Relaxed structures from a DFT study of Ni on Al's site in InAl7N8 (Cm)

They can include metastable forms and reference structures, such as a clean host or a free molecule. Learned potentials proposed many of the starting structures, and made any amorphous part.

A periodic cell (Al27In4N32Ni, charge -2, atomic moments summing to 1 μB), relaxed in r2SCAN:
64
Lattice="-5.0701 6.3149 5.4776 5.0701 6.3149 -5.4776 -5.1002 6.3149 -5.4806" pbc="T T T"
Al -0.041 11.046 -8.208
N -0.753 9.483 -7.464
Al -2.652 9.505 -7.308
Al -2.531 12.642 -7.302
N -0.623 12.628 -7.298
Al -2.646 15.816 -7.298
N -3.258 9.686 -5.578
Al -0.044 6.304 -5.458
N 1.927 6.317 -5.481
In -5.012 6.374 -5.482
In -0.105 9.437 -5.476
Al -5.096 9.502 -5.455
N 2.059 9.477 -5.486
In -5.082 12.622 -5.473
Al -0.036 12.63 -5.455
N -2.979 12.681 -5.468
Al -5.121 15.811 -5.445
N -3.178 15.79 -5.444
Al -2.574 11.055 -4.557
N -0.53 7.733 -4.459
Al 2.503 7.906 -4.535
N -5.779 8.032 -4.47
N -5.794 10.952 -4.466
N -0.686 11.173 -4.474
Al -2.547 14.235 -4.531
N -5.758 14.331 -4.481
N -5.74 17.295 -4.482
Ni -2.516 7.604 -4.23
N 1.893 4.794 -2.754
N -3.204 4.71 -2.708
Al -0.018 4.764 -2.732
Al -5.129 7.938 -2.713
Al -0.016 7.872 -2.727
N 1.911 7.894 -2.698
Al -5.112 11.042 -2.741
N -3.195 11.056 -2.725
Al -0.028 11.081 -2.735
Al -5.108 14.241 -2.736
N -3.193 14.237 -2.725
N -3.294 7.964 -2.467
N -5.84 9.508 -1.956
N -0.719 12.645 -1.964
Al -2.611 6.343 -1.868
N -0.709 6.314 -1.938
Al -7.585 12.635 -1.867
N -5.659 12.641 -1.853
Al -2.525 3.166 -1.823
N -0.612 3.162 -1.838
Al -2.509 9.493 -1.824
N -0.58 9.486 -1.819
Al -2.605 12.642 -1.838
N -8.026 12.511 -0.115
N -3.16 6.311 0.03
In -5.047 9.47 -0.029
N -2.942 9.513 0.03
Al -2.565 4.729 0.931
Al -2.538 7.907 0.934
Al -2.515 11.091 0.943
N -5.736 7.792 0.996
Al -7.607 11.086 0.956
N -5.725 11.137 1.002
N -3.195 4.755 2.727
Al -5.095 7.89 2.743
N -3.181 7.894 2.738

A periodic cell (Al27In4N32Ni, atomic moments summing to 2.6 μB), relaxed in r2SCAN:
64
Lattice="-5.0701 6.3149 5.4776 5.0701 6.3149 -5.4776 -5.1002 6.3149 -5.4806" pbc="T T T"
Al -0.037 11.035 -8.202
N -0.738 9.471 -7.442
Al -2.625 9.476 -7.319
Al -2.522 12.629 -7.302
N -0.603 12.627 -7.292
Al -2.629 15.79 -7.302
In -5.08 6.326 -5.479
N 1.908 6.316 -5.452
N -3.192 9.526 -5.48
In -0.016 9.475 -5.486
N 2.099 9.473 -5.468
In -5.091 12.627 -5.483
N -2.982 12.637 -5.47
Al -0.044 6.298 -5.449
Al -0.038 12.628 -5.441
Al -5.125 15.791 -5.439
N -3.174 15.785 -5.449
N -0.63 7.775 -4.462
Ni -2.552 7.906 -4.522
Al 2.531 7.893 -4.522
N -5.76 8.007 -4.465
N -5.763 10.944 -4.464
Al -2.548 11.062 -4.518
N -0.671 11.16 -4.462
Al -2.549 14.21 -4.521
N -5.756 14.318 -4.467
N -5.756 17.264 -4.468
N -3.191 4.717 -2.71
Al -0.019 4.754 -2.722
N 1.895 4.76 -2.719
Al -5.117 7.912 -2.72
N -3.208 7.914 -2.657
Al -0.019 7.875 -2.706
N 1.896 7.877 -2.709
Al -5.107 11.033 -2.725
N -3.19 11.035 -2.713
Al -0.02 11.07 -2.719
Al -5.103 14.226 -2.725
N -3.189 14.226 -2.713
N -0.723 6.312 -1.956
N -5.812 9.476 -1.958
N -0.721 12.63 -1.954
Al -2.51 3.155 -1.822
N -0.589 3.158 -1.817
Al -2.609 6.308 -1.821
Al -2.501 9.481 -1.819
N -0.583 9.474 -1.813
Al -7.582 12.632 -1.842
N -5.666 12.63 -1.823
Al -2.611 12.63 -1.822
Al -0.034 3.162 0.037
N -3.157 6.312 0.034
In -5.071 9.463 -0.01
N -2.962 9.474 0.014
N -8.048 12.59 -0.016
Al -2.541 4.734 0.958
N -5.741 7.781 1.013
Al -2.534 7.894 0.955
Al -7.613 11.041 0.966
N -5.738 11.149 1.013
Al -2.535 11.057 0.952
N -3.178 4.754 2.766
Al -5.094 7.876 2.756
N -3.177 7.877 2.764

A periodic cell (Al27In4N32Ni, charge +2, atomic moments summing to 0.9 μB), relaxed in r2SCAN:
64
Lattice="-5.0701 6.3149 5.4776 5.0701 6.3149 -5.4776 -5.1002 6.3149 -5.4806" pbc="T T T"
Al -0.036 11.039 -8.199
N -0.73 9.466 -7.435
Al -2.609 9.454 -7.345
Al -2.526 12.627 -7.303
N -0.595 12.638 -7.297
Al -2.629 15.796 -7.306
In -5.091 6.329 -5.477
N -2.931 6.342 -5.482
In -0.008 9.484 -5.492
N 2.089 9.467 -5.461
In -5.097 12.628 -5.48
N -2.985 12.615 -5.471
N -3.17 15.797 -5.452
N 1.889 6.324 -5.443
N -3.17 9.461 -5.44
Al -0.034 12.633 -5.445
Al -5.123 15.792 -5.438
N -0.753 7.748 -4.463
Ni -2.563 7.892 -4.523
Al 2.522 7.888 -4.516
N -5.772 7.997 -4.466
N -5.762 10.938 -4.471
Al -2.533 11.074 -4.478
N -0.661 11.153 -4.456
Al -2.55 14.206 -4.516
N -5.753 14.323 -4.47
N -5.749 17.27 -4.469
N -3.192 4.717 -2.709
Al -0.012 4.752 -2.715
N 1.902 4.75 -2.703
Al -5.138 7.914 -2.729
N -3.176 7.935 -2.71
Al -0.039 7.885 -2.66
N 1.868 7.879 -2.718
Al -5.103 11.029 -2.731
N -3.189 11.045 -2.701
Al -0.007 11.076 -2.712
Al -5.091 14.225 -2.735
N -3.182 14.229 -2.711
N -0.725 6.31 -1.958
N -5.808 9.473 -1.963
Al -7.563 12.646 -1.886
N -0.709 12.632 -1.943
Al -2.508 3.152 -1.824
N -0.581 3.157 -1.81
Al -2.599 6.285 -1.815
Al -2.487 9.518 -1.808
N -0.581 9.485 -1.811
N -5.664 12.63 -1.836
Al -2.611 12.642 -1.817
Al -0.075 3.15 0.038
N -3.158 6.32 0.022
In -5.074 9.453 -0.012
N -2.967 9.481 0.008
Al -5.111 12.579 -0.016
Al -2.531 7.9 0.942
Al -2.543 4.742 0.956
N -5.748 7.779 1.016
Al -7.603 11.017 0.991
Al -2.541 11.057 0.957
N -5.738 11.155 1.012
N -3.168 4.765 2.772
Al -5.089 7.876 2.755
N -3.174 7.876 2.753

A periodic cell (Al27In4N32Ni, charge +2, atomic moments summing to 2.5 μB), relaxed in r2SCAN:
64
Lattice="-5.0701 6.3149 5.4776 5.0701 6.3149 -5.4776 -5.1002 6.3149 -5.4806" pbc="T T T"
Al -0.033 11.04 -8.2
N -0.737 9.473 -7.44
Al -2.621 9.466 -7.332
Al -2.524 12.629 -7.305
N -0.593 12.64 -7.301
Al -2.631 15.791 -7.304
In -5.081 6.333 -5.48
N -2.925 6.32 -5.479
N -3.192 9.488 -5.465
In -0.041 9.47 -5.489
N 2.069 9.465 -5.46
In -5.093 12.621 -5.472
N -2.984 12.63 -5.473
Al -0.034 12.632 -5.455
N -3.165 15.793 -5.451
N 1.904 6.319 -5.449
Al -5.113 15.795 -5.444
N -0.711 7.734 -4.451
Ni -2.556 7.896 -4.52
Al 2.522 7.891 -4.517
N -5.768 8.008 -4.47
N -5.778 10.935 -4.465
Al -2.554 11.065 -4.502
N -0.676 11.161 -4.459
Al -2.555 14.206 -4.517
N -5.76 14.326 -4.471
N -5.739 17.273 -4.474
N -3.19 4.717 -2.707
Al -0.008 4.749 -2.704
N 1.902 4.755 -2.713
Al -5.124 7.914 -2.733
N -3.172 7.928 -2.7
Al -0.03 7.869 -2.672
N 1.878 7.879 -2.716
Al -5.105 11.029 -2.73
N -3.19 11.044 -2.709
Al -0.013 11.074 -2.712
Al -5.097 14.231 -2.728
N -3.187 14.227 -2.714
N -5.804 9.47 -1.958
N -0.719 6.303 -1.947
Al -7.57 12.644 -1.876
N -0.709 12.633 -1.946
Al -2.516 3.151 -1.82
N -0.592 3.158 -1.811
Al -2.596 6.29 -1.815
Al -2.486 9.511 -1.819
N -0.579 9.477 -1.812
N -5.663 12.63 -1.828
Al -2.608 12.64 -1.822
Al -0.055 3.161 0.031
N -3.16 6.317 0.023
In -5.074 9.448 -0.016
N -2.959 9.488 0.01
Al -5.092 12.588 -0.006
Al -2.555 4.737 0.96
N -5.746 7.781 1.017
Al -2.541 7.89 0.952
Al -7.613 11.018 0.987
Al -2.529 11.065 0.961
N -5.733 11.152 1.019
N -3.173 4.762 2.775
Al -5.092 7.881 2.762
N -3.177 7.879 2.757

A periodic cell (Al27In4N32Ni, charge -1, atomic moments summing to 1.8 μB), relaxed in r2SCAN:
64
Lattice="-5.0701 6.3149 5.4776 5.0701 6.3149 -5.4776 -5.1002 6.3149 -5.4806" pbc="T T T"
Al -0.039 11.013 -8.19
N -0.74 9.442 -7.446
Al -2.624 9.47 -7.311
Al -2.512 12.613 -7.29
Al -2.629 15.795 -7.308
N -0.63 12.479 -7.203
In -5.092 6.346 -5.456
N -2.976 6.321 -5.472
Al -0.036 6.314 -5.451
N 1.912 6.316 -5.452
N -3.162 9.481 -5.458
In -0.018 9.486 -5.49
N 2.087 9.489 -5.474
N -2.991 12.634 -5.456
Al -5.117 9.487 -5.445
Al -0.04 12.606 -5.427
Al -5.121 15.799 -5.436
N -3.175 15.791 -5.442
N -0.652 7.787 -4.479
Al -2.539 7.9 -4.514
Al 2.536 7.909 -4.522
N -5.787 8.044 -4.541
N -5.75 10.965 -4.482
Al -2.55 11.054 -4.516
Al -2.547 14.211 -4.523
N -5.759 14.325 -4.471
N -5.759 17.264 -4.464
N -0.678 11.149 -4.432
N -3.188 4.717 -2.717
N 1.889 4.746 -2.719
Al -0.021 4.753 -2.735
Ni -5.122 7.856 -2.683
N -3.081 7.923 -2.717
Al -0.025 7.876 -2.727
N 1.897 7.87 -2.706
Al -5.105 11.04 -2.735
N -3.188 11.041 -2.709
Al -0.018 11.073 -2.704
Al -5.102 14.218 -2.73
N -3.185 14.229 -2.712
N -0.717 6.309 -1.97
N -5.851 9.564 -1.955
N -0.718 12.634 -1.949
Al -2.502 3.166 -1.823
N -0.583 3.166 -1.829
Al -2.617 6.331 -1.838
Al -2.496 9.469 -1.83
N -0.564 9.479 -1.802
Al -7.59 12.63 -1.827
N -5.668 12.643 -1.825
Al -2.603 12.633 -1.821
In -5.082 9.461 -0.052
N -3.155 6.316 0.03
In 0.007 6.329 -0.023
N -2.966 9.476 0.006
Al -2.539 7.896 0.95
Al -2.53 4.742 0.955
N -5.739 7.782 1.011
Al -7.613 11.057 0.953
Al -2.54 11.053 0.954
N -5.735 11.157 1.002
N -3.184 4.765 2.761
Al -5.093 7.88 2.756
N -3.179 7.875 2.761

A periodic cell (Al27In4N32Ni, charge +1, atomic moments summing to 1.7 μB), relaxed in r2SCAN:
64
Lattice="-5.0701 6.3149 5.4776 5.0701 6.3149 -5.4776 -5.1002 6.3149 -5.4806" pbc="T T T"
Al -0.022 11.012 -8.207
N -0.735 9.467 -7.433
Al -2.623 9.47 -7.309
Al -2.538 12.624 -7.304
N -0.608 12.601 -7.274
Al -2.689 15.777 -7.316
In -5.086 6.327 -5.459
N -2.985 6.32 -5.468
N -3.167 9.477 -5.452
In -0.004 9.485 -5.482
N 2.11 9.471 -5.461
N -2.98 12.631 -5.473
N -3.163 15.787 -5.456
Al -0.031 6.313 -5.448
N 1.924 6.319 -5.442
Al -5.099 9.524 -5.449
Al -0.026 12.627 -5.418
Al -5.121 15.791 -5.438
N -0.664 7.783 -4.477
Al -2.536 7.9 -4.545
Al 2.481 7.901 -4.498
N -5.753 10.968 -4.482
Al -2.547 11.057 -4.524
N -0.672 11.165 -4.452
Al -2.552 14.205 -4.52
N -5.755 14.326 -4.466
N -5.755 17.267 -4.465
N -5.774 8.054 -4.421
Al -5.081 11.064 -2.766
N -3.185 4.71 -2.719
Al -0.02 4.743 -2.729
N 1.893 4.749 -2.714
Ni -5.099 7.912 -2.708
N -3.146 7.909 -2.718
Al -0.041 7.871 -2.727
N 1.871 7.865 -2.703
N -3.182 11.036 -2.709
Al -0.019 11.074 -2.713
Al -5.101 14.223 -2.725
N -3.188 14.226 -2.711
N -0.733 6.305 -1.977
N -5.835 9.467 -2.018
N -0.716 12.643 -1.934
Al -2.505 3.152 -1.819
N -0.582 3.151 -1.805
Al -2.617 6.294 -1.819
Al -2.487 9.491 -1.818
N -0.573 9.475 -1.811
Al -7.593 12.628 -1.828
N -5.669 12.615 -1.817
Al -2.609 12.64 -1.818
N -3.157 6.316 0.029
In 0.009 6.339 -0.024
In -5.072 9.451 -0.029
N -2.97 9.474 0.003
Al -7.619 11.05 0.949
Al -2.532 4.743 0.954
N -5.74 7.787 1.015
Al -2.532 7.893 0.956
N -5.735 11.144 0.989
Al -2.536 11.05 0.959
N -3.174 4.754 2.765
Al -5.081 7.882 2.76
N -3.17 7.874 2.765

A periodic cell (Al27In4N32Ni, charge +1, atomic moments summing to 3.4 μB), relaxed in r2SCAN:
64
Lattice="-5.0701 6.3149 5.4776 5.0701 6.3149 -5.4776 -5.1002 6.3149 -5.4806" pbc="T T T"
Al -0.028 11.017 -8.209
N -0.736 9.471 -7.435
Al -2.623 9.475 -7.311
Al -2.533 12.631 -7.306
N -0.598 12.598 -7.273
Al -2.665 15.786 -7.305
N -2.986 6.319 -5.471
Al -5.098 9.498 -5.468
N -3.166 9.475 -5.454
In -0.006 9.477 -5.484
N 2.107 9.471 -5.468
N -2.98 12.629 -5.472
N -3.171 15.788 -5.45
Al -0.036 6.316 -5.445
N 1.916 6.316 -5.448
Al -0.028 12.628 -5.421
Al -5.12 15.787 -5.444
N -0.668 7.785 -4.467
Al -2.541 7.894 -4.546
Al 2.496 7.891 -4.514
N -5.772 8.031 -4.472
N -5.756 10.936 -4.461
Al -2.545 11.052 -4.524
N -0.669 11.159 -4.457
Al -2.551 14.209 -4.522
N -5.754 14.316 -4.466
N -5.762 17.261 -4.468
N -3.19 4.715 -2.717
Al -0.021 4.752 -2.732
N 1.894 4.757 -2.713
Ni -5.087 7.909 -2.714
N -3.149 7.917 -2.716
Al -0.028 7.878 -2.722
N 1.886 7.873 -2.708
N -3.183 11.038 -2.712
Al -5.086 11.062 -2.729
Al -0.021 11.072 -2.717
Al -5.102 14.227 -2.721
N -3.19 14.227 -2.715
N -0.729 6.312 -1.962
N -5.831 9.501 -1.975
N -0.721 12.643 -1.95
Al -2.503 3.153 -1.826
N -0.581 3.161 -1.819
Al -2.612 6.291 -1.814
Al -2.492 9.495 -1.81
N -0.579 9.475 -1.811
Al -7.591 12.634 -1.829
N -5.67 12.633 -1.815
Al -2.61 12.64 -1.823
N -3.152 6.313 0.032
In 0.012 6.322 -0.016
In -5.072 9.462 -0.011
N -2.968 9.473 0.01
In -10.156 12.621 -0.005
Al -2.543 4.73 0.964
N -5.742 7.785 1.01
Al -2.535 7.895 0.96
Al -7.619 11.051 0.951
Al -2.543 11.053 0.958
N -5.74 11.155 0.997
N -3.179 4.758 2.769
Al -5.086 7.884 2.754
N -3.174 7.878 2.765

A periodic cell (Al27In4N32Ni, charge +3), relaxed in r2SCAN:
64
Lattice="-5.0701 6.3149 5.4776 5.0701 6.3149 -5.4776 -5.1002 6.3149 -5.4806" pbc="T T T"
Al 0.001 10.993 -8.23
N -0.728 9.483 -7.421
Al -2.62 9.472 -7.302
Al -2.577 12.634 -7.305
N -0.578 12.658 -7.3
Al -2.71 15.77 -7.296
In -5.08 6.306 -5.473
N -2.989 6.314 -5.459
Al -5.065 9.54 -5.458
In 0.008 9.472 -5.469
N -2.964 12.631 -5.47
In -5.085 12.653 -5.493
Al -0.033 6.311 -5.434
N 1.926 6.319 -5.428
N -3.156 9.48 -5.44
N 2.14 9.456 -5.439
Al -5.12 15.783 -5.439
N -3.161 15.784 -5.447
Al -2.549 7.895 -4.566
N -0.679 7.784 -4.458
Al 2.455 7.879 -4.475
N -5.744 10.953 -4.454
Al -2.529 11.055 -4.516
N -0.65 11.167 -4.457
Al -2.547 14.212 -4.502
N -5.758 17.263 -4.466
N -5.746 8.044 -4.354
N -5.746 14.32 -4.449
N -3.18 4.699 -2.703
Al -0.022 4.745 -2.719
N 1.898 4.757 -2.702
Ni -5.112 7.916 -2.688
N -3.212 7.893 -2.706
Al -0.048 7.876 -2.713
N 1.861 7.869 -2.69
N -3.17 11.043 -2.704
Al -5.052 11.091 -2.748
Al -0.018 11.073 -2.705
Al -5.087 14.224 -2.71
N -3.184 14.225 -2.699
N -0.743 6.314 -1.957
N -5.799 9.43 -2.01
N -0.712 12.645 -1.931
Al -2.491 3.138 -1.811
N -0.57 3.155 -1.787
Al -2.622 6.255 -1.785
Al -2.497 9.521 -1.79
N -0.588 9.47 -1.81
Al -7.588 12.631 -1.817
N -5.665 12.618 -1.8
Al -2.602 12.647 -1.806
N -3.146 6.308 0.05
In -5.059 9.463 0.017
N -2.967 9.468 0.02
Al -5.068 6.332 0.098
Al -2.528 4.736 0.982
N -5.737 7.795 1.029
Al -2.527 7.892 0.978
Al -7.62 11.045 0.959
Al -2.539 11.05 0.969
N -5.739 11.15 1.004
N -3.162 4.745 2.786
Al -5.071 7.884 2.775
N -3.163 7.874 2.779

A periodic cell (Al27In4N32Ni, charge -3), relaxed in r2SCAN:
64
Lattice="-5.0701 6.3149 5.4776 5.0701 6.3149 -5.4776 -5.1002 6.3149 -5.4806" pbc="T T T"
Al -0.033 11.072 -8.199
N -0.724 9.449 -7.488
Al -2.602 9.497 -7.338
Al -2.474 12.649 -7.299
Al -2.615 15.777 -7.326
N -0.651 12.437 -7.155
Al -0.093 6.301 -5.467
N 1.847 6.306 -5.461
N -3.116 9.532 -5.501
In -0.107 9.516 -5.501
N 1.993 9.523 -5.495
Al -5.096 9.467 -5.386
Al -0.047 12.613 -5.434
N -2.991 12.656 -5.449
Al -5.11 15.816 -5.43
N -3.171 15.781 -5.438
In -5.03 6.429 -5.287
N -0.686 7.788 -4.5
Al -2.637 7.888 -4.486
Al 2.39 7.918 -4.527
N -5.758 10.985 -4.488
Al -2.542 11.078 -4.512
Al -2.532 14.217 -4.516
N -5.751 14.331 -4.481
N -5.771 17.263 -4.471
N -0.68 11.175 -4.386
Ni -4.731 7.972 -3.242
N -3.17 4.713 -2.728
Al -0.007 4.742 -2.74
N 1.895 4.769 -2.729
Al -0.107 7.881 -2.726
N 1.819 7.872 -2.693
Al -5.097 10.999 -2.741
N -3.167 11.065 -2.699
Al -0.007 11.1 -2.666
Al -5.084 14.221 -2.741
N -3.165 14.233 -2.706
N -2.883 7.946 -2.625
N -0.71 6.277 -1.963
N -5.866 9.554 -1.971
Al -7.566 12.616 -1.858
N -5.651 12.645 -1.865
N -0.683 12.647 -1.87
Al -2.496 3.173 -1.806
N -0.572 3.176 -1.815
Al -2.62 6.326 -1.824
Al -2.47 9.505 -1.796
N -0.548 9.511 -1.778
Al -2.577 12.647 -1.789
In -5.078 9.41 -0.11
N -3.153 6.32 0.046
In 0.016 6.332 -0.031
N -2.967 9.492 0.029
N -7.959 12.588 -0.05
N -0.923 1.795 0.845
Al -2.54 4.731 0.948
Al -2.533 7.906 0.944
Al -7.586 11.043 0.94
N -5.728 7.781 1.041
N -5.717 11.121 0.999
Al -2.548 11.078 0.95
N -3.184 4.762 2.745
Al -5.085 7.882 2.793
N -3.166 7.883 2.757

A periodic cell (Al27In4N32Ni, charge -2, atomic moments summing to 0.9 μB), relaxed in r2SCAN:
64
Lattice="-5.0701 6.3149 5.4776 5.0701 6.3149 -5.4776 -5.1002 6.3149 -5.4806" pbc="T T T"
Al -0.045 11.04 -8.187
N -0.736 9.438 -7.467
Al -2.616 9.486 -7.325
Al -2.471 12.64 -7.305
Al -2.662 15.79 -7.313
N -0.64 12.449 -7.188
N -2.973 6.324 -5.475
Al -0.037 6.302 -5.466
N 1.9 6.312 -5.459
N -3.147 9.492 -5.473
In -0.036 9.51 -5.508
N 2.064 9.502 -5.476
N -2.992 12.647 -5.46
Al -0.051 12.614 -5.454
In -5.099 6.371 -5.413
Al -5.116 9.48 -5.415
Al -5.123 15.805 -5.432
N -3.187 15.792 -5.434
N -5.852 8.053 -4.557
N -0.633 7.788 -4.51
Al -2.519 7.91 -4.525
Al 2.505 7.912 -4.512
N -5.759 10.981 -4.492
Al -2.548 11.069 -4.521
Al -2.546 14.215 -4.523
N -5.762 14.325 -4.477
N -5.763 17.263 -4.466
N -0.681 11.16 -4.42
Ni -4.816 8.173 -2.861
N -3.183 4.714 -2.723
Al -0.011 4.744 -2.743
N 1.892 4.755 -2.729
N -2.91 7.911 -2.708
Al -0.065 7.872 -2.733
N 1.853 7.873 -2.705
Al -5.105 11.01 -2.746
N -3.177 11.059 -2.709
Al -0.023 11.089 -2.697
Al -5.1 14.216 -2.737
N -3.182 14.233 -2.711
N -0.706 6.285 -1.969
N -5.919 9.589 -1.956
N -0.712 12.644 -1.932
Al -2.5 3.169 -1.816
N -0.58 3.168 -1.825
Al -2.61 6.315 -1.829
Al -2.48 9.483 -1.833
N -0.552 9.497 -1.794
Al -7.588 12.629 -1.832
N -5.668 12.642 -1.839
Al -2.597 12.642 -1.816
In -5.093 9.431 -0.098
N -3.153 6.321 0.034
In 0.014 6.333 -0.033
N -2.969 9.482 0.001
Al -2.542 7.902 0.944
Al -7.607 11.056 0.949
Al -2.544 11.058 0.95
Al -2.537 4.746 0.956
N -5.739 7.783 1.019
N -5.73 11.143 0.992
N -3.2 4.778 2.755
Al -5.092 7.884 2.762
N -3.176 7.882 2.759

A periodic cell (Al27In4N32Ni, atomic moments summing to 2.6 μB), relaxed in r2SCAN:
64
Lattice="-5.0701 6.3149 5.4776 5.0701 6.3149 -5.4776 -5.1002 6.3149 -5.4806" pbc="T T T"
Al -0.032 11.025 -8.205
N -0.738 9.467 -7.439
Al -2.625 9.473 -7.308
Al -2.524 12.629 -7.302
N -0.612 12.579 -7.263
Al -2.65 15.787 -7.305
In -5.088 6.319 -5.477
N -2.979 6.317 -5.472
N -3.169 9.476 -5.453
In -0.007 9.479 -5.487
N 2.103 9.476 -5.469
N -2.983 12.632 -5.468
Al -0.038 6.314 -5.444
N 1.913 6.315 -5.448
Al -5.114 9.492 -5.446
Al -0.035 12.625 -5.43
Al -5.123 15.79 -5.439
N -3.172 15.788 -5.447
N -0.664 7.787 -4.473
Al -2.542 7.896 -4.531
Al 2.517 7.897 -4.516
N -5.774 8.018 -4.497
N -5.753 10.955 -4.473
Al -2.549 11.054 -4.523
N -0.674 11.158 -4.456
Al -2.55 14.208 -4.522
N -5.756 14.321 -4.467
N -5.758 17.26 -4.468
N -3.188 4.716 -2.715
Al -0.021 4.752 -2.727
N 1.893 4.753 -2.714
Ni -5.102 7.911 -2.714
N -3.125 7.915 -2.715
Al -0.028 7.875 -2.725
N 1.888 7.873 -2.709
Al -5.098 11.047 -2.737
N -3.188 11.036 -2.711
Al -0.02 11.072 -2.718
Al -5.104 14.226 -2.725
N -3.188 14.227 -2.712
N -0.723 6.311 -1.965
N -5.835 9.514 -1.954
N -0.721 12.633 -1.954
Al -2.503 3.158 -1.823
N -0.582 3.158 -1.817
Al -2.613 6.31 -1.824
Al -2.494 9.481 -1.821
N -0.574 9.476 -1.811
Al -7.59 12.629 -1.827
N -5.669 12.633 -1.818
Al -2.609 12.633 -1.822
N -3.156 6.316 0.03
In 0.009 6.325 -0.015
In -5.073 9.466 -0.016
N -2.964 9.474 0.008
Al -2.533 4.739 0.956
N -5.741 7.785 1.013
Al -2.534 7.895 0.956
Al -7.617 11.052 0.953
Al -2.537 11.052 0.957
N -5.738 11.157 1.006
N -3.178 4.758 2.764
Al -5.09 7.878 2.756
N -3.175 7.876 2.766

A periodic cell (Al27In4N32Ni, charge +2, atomic moments summing to 0.9 μB), relaxed in r2SCAN:
64
Lattice="-5.0701 6.3149 5.4776 5.0701 6.3149 -5.4776 -5.1002 6.3149 -5.4806" pbc="T T T"
Al -0.014 10.996 -8.227
N -0.735 9.473 -7.434
Al -2.624 9.475 -7.315
Al -2.558 12.635 -7.32
N -0.57 12.625 -7.286
Al -2.695 15.776 -7.322
In -5.089 6.323 -5.473
N -2.991 6.316 -5.478
Al -0.039 6.316 -5.453
Al -5.093 9.54 -5.465
N -3.169 9.482 -5.456
In -0.003 9.481 -5.485
N 2.12 9.467 -5.463
N -2.965 12.635 -5.487
N -3.164 15.788 -5.469
N 1.922 6.326 -5.446
Al -5.128 15.792 -5.449
Al -2.556 7.899 -4.578
N -0.684 7.788 -4.474
Al 2.476 7.898 -4.504
N -5.748 10.975 -4.489
Al -2.538 11.057 -4.533
N -0.663 11.165 -4.462
Al -2.548 14.214 -4.524
N -5.751 14.327 -4.473
N -5.759 17.269 -4.475
N -5.75 8.062 -4.406
Al -5.076 11.083 -2.776
N -3.185 4.7 -2.724
Al -0.027 4.748 -2.737
N 1.895 4.76 -2.719
Ni -5.115 7.903 -2.706
N -3.205 7.887 -2.716
Al -0.044 7.876 -2.733
N 1.869 7.871 -2.714
N -3.182 11.043 -2.721
Al -0.022 11.076 -2.718
Al -5.101 14.227 -2.73
N -3.19 14.225 -2.721
N -0.746 6.317 -1.983
N -5.807 9.454 -2.036
N -0.716 12.647 -1.942
Al -2.501 3.143 -1.829
N -0.58 3.158 -1.81
Al -2.629 6.264 -1.808
Al -2.503 9.515 -1.81
N -0.592 9.471 -1.824
Al -7.595 12.631 -1.837
N -5.671 12.62 -1.821
Al -2.608 12.646 -1.825
N -3.152 6.314 0.031
In 0.012 6.345 -0.037
In -5.075 9.457 -0.022
N -2.975 9.474 0.003
Al -5.08 6.321 0.078
Al -7.622 11.049 0.941
Al -2.529 4.744 0.954
N -5.738 7.793 1.012
Al -2.531 7.895 0.958
N -5.739 11.15 0.984
Al -2.541 11.054 0.952
N -3.17 4.748 2.762
Al -5.079 7.887 2.757
N -3.169 7.878 2.762

A periodic cell (Al27In4N32Ni, charge +2, atomic moments summing to 2.5 μB), relaxed in r2SCAN:
64
Lattice="-5.0701 6.3149 5.4776 5.0701 6.3149 -5.4776 -5.1002 6.3149 -5.4806" pbc="T T T"
Al -0.021 11.008 -8.208
N -0.732 9.467 -7.43
Al -2.62 9.47 -7.311
Al -2.542 12.626 -7.307
N -0.599 12.614 -7.282
Al -2.694 15.777 -7.315
In -5.088 6.319 -5.465
N -2.993 6.319 -5.468
Al -0.029 6.312 -5.453
Al -5.083 9.522 -5.473
N -3.163 9.476 -5.452
In -0.005 9.48 -5.481
N 2.109 9.469 -5.462
N -2.979 12.631 -5.474
N -3.162 15.785 -5.456
N 1.923 6.319 -5.443
Al -0.018 12.632 -5.419
Al -5.112 15.789 -5.448
Al -2.542 7.897 -4.552
N -0.672 7.78 -4.472
Al 2.467 7.895 -4.497
N -5.756 10.954 -4.473
Al -2.545 11.054 -4.522
N -0.669 11.166 -4.454
Al -2.548 14.208 -4.517
N -5.753 14.319 -4.464
N -5.761 17.262 -4.465
N -5.776 8.067 -4.412
Al -5.073 11.074 -2.753
N -3.188 4.709 -2.719
Al -0.017 4.741 -2.735
N 1.895 4.752 -2.712
Ni -5.091 7.918 -2.711
N -3.163 7.912 -2.715
Al -0.038 7.874 -2.725
N 1.87 7.866 -2.702
N -3.18 11.038 -2.71
Al -0.019 11.076 -2.71
Al -5.098 14.224 -2.718
N -3.189 14.226 -2.712
N -0.735 6.304 -1.973
N -5.832 9.47 -2.024
N -0.716 12.649 -1.933
Al -2.502 3.149 -1.823
N -0.58 3.155 -1.811
Al -2.617 6.28 -1.813
Al -2.486 9.501 -1.809
N -0.577 9.473 -1.813
Al -7.594 12.631 -1.828
N -5.67 12.618 -1.815
Al -2.607 12.643 -1.818
N -3.15 6.313 0.03
In 0.015 6.336 -0.032
In -5.072 9.449 -0.027
N -2.972 9.472 0.007
Al -7.624 11.049 0.948
Al -2.544 4.735 0.964
N -5.737 7.787 1.014
Al -2.537 7.893 0.963
N -5.739 11.145 0.985
Al -2.544 11.051 0.961
N -3.176 4.755 2.769
Al -5.077 7.884 2.759
N -3.169 7.876 2.767
